Relaxed structures: In0.5Al0.1875Ga0.3125As/GaAs0.875Sb0.125 on InP(001)

Each layer is strained to the substrate's lattice, and an alloy is one quasirandom cell.

A superlattice of the two layers (Al4As45Ga30In14Sb3), relaxed in r2SCAN:
96
Lattice="8.3226 0 0 0 8.3226 0 0 0 34.2011" pbc="T T T"
Ga 4.176 4.182 0.661
In 8.296 4.192 0.724
In 0.002 8.287 0.78
In 4.151 8.308 0.757
As 2.198 4.17 2.11
As 6.112 4.258 2.192
As 2.082 -0.001 2.311
As 6.231 8.223 2.339
In 6.201 2.122 3.733
Al 6.198 6.199 3.712
In 2.127 2.146 3.758
In 2.127 6.184 3.769
As 8.204 6.123 5.13
As 8.318 2.193 5.251
As 4.284 6.233 5.259
As 4.172 2.081 5.372
Ga 8.281 4.195 6.639
In 8.287 8.286 6.637
Ga 4.197 4.189 6.657
Ga 4.2 8.288 6.663
As 2.077 4.27 7.945
As 6.24 4.17 8.054
As 2.186 8.218 8.053
As 6.138 0.004 8.162
Al 2.118 6.206 9.443
Al 6.212 6.211 9.448
In 2.116 2.119 9.455
Ga 6.205 2.127 9.454
As 8.322 6.233 10.708
As 8.209 2.085 10.839
As 4.171 6.121 10.837
As 4.276 2.196 10.961
In 4.22 8.283 12.336
In 8.258 8.276 12.329
Ga 4.208 4.201 12.383
In 8.284 4.203 12.354
As 2.075 0 13.784
As 2.175 4.168 13.759
As 6.155 4.285 13.903
As 6.241 8.206 13.986
In 2.097 2.077 15.323
In 2.102 6.252 15.335
In 6.229 2.105 15.377
Al 6.225 6.226 15.42
As 8.261 6.243 16.828
As 0.025 2.081 16.906
As 4.138 2.065 16.935
As 4.228 6.256 16.862
Ga 0.077 4.182 18.199
Ga 4.079 4.177 18.205
Ga 8.319 8.306 18.243
Ga 4.166 8.305 18.272
As 2.08 4.183 19.629
As 2.078 8.301 19.618
As 6.246 8.316 19.639
Sb 6.239 4.166 19.652
Ga 2.086 2.073 20.971
Ga 2.079 6.25 21.018
Ga 6.236 1.987 21.068
Ga 6.244 6.336 21.09
As 0.019 2.063 22.352
As 4.143 2.061 22.394
As 0.014 6.258 22.409
As 4.148 6.26 22.411
Ga 0.018 0.026 23.735
Ga 0.003 4.134 23.714
Ga 4.145 0.002 23.772
Ga 4.161 4.158 23.75
As 2.061 0.015 25.093
As 6.263 0.015 25.095
As 2.06 4.143 25.096
As 6.265 4.143 25.096
Ga 6.339 6.242 26.428
Ga 1.991 6.258 26.402
Ga 2.071 2.06 26.472
Ga 6.253 2.077 26.494
As 4.144 2.058 27.837
As 0.019 2.061 27.855
As 0.023 6.261 27.862
Sb 4.147 6.25 27.854
Ga 4.057 4.051 29.248
Ga 0.09 4.152 29.178
Ga 0.009 0.012 29.28
Ga 4.155 0.094 29.322
Sb 6.252 4.14 30.639
As 2.085 0.028 30.681
As 6.239 0.029 30.67
As 2.059 4.131 30.657
Ga 2.094 6.235 32.003
Ga 6.252 2.008 32.124
Ga 2.07 2.085 32.079
Ga 6.221 6.323 32.065
As 0.01 6.265 33.341
As 0.001 2.055 33.437
As 4.145 6.185 33.414
As 4.162 2.144 33.458
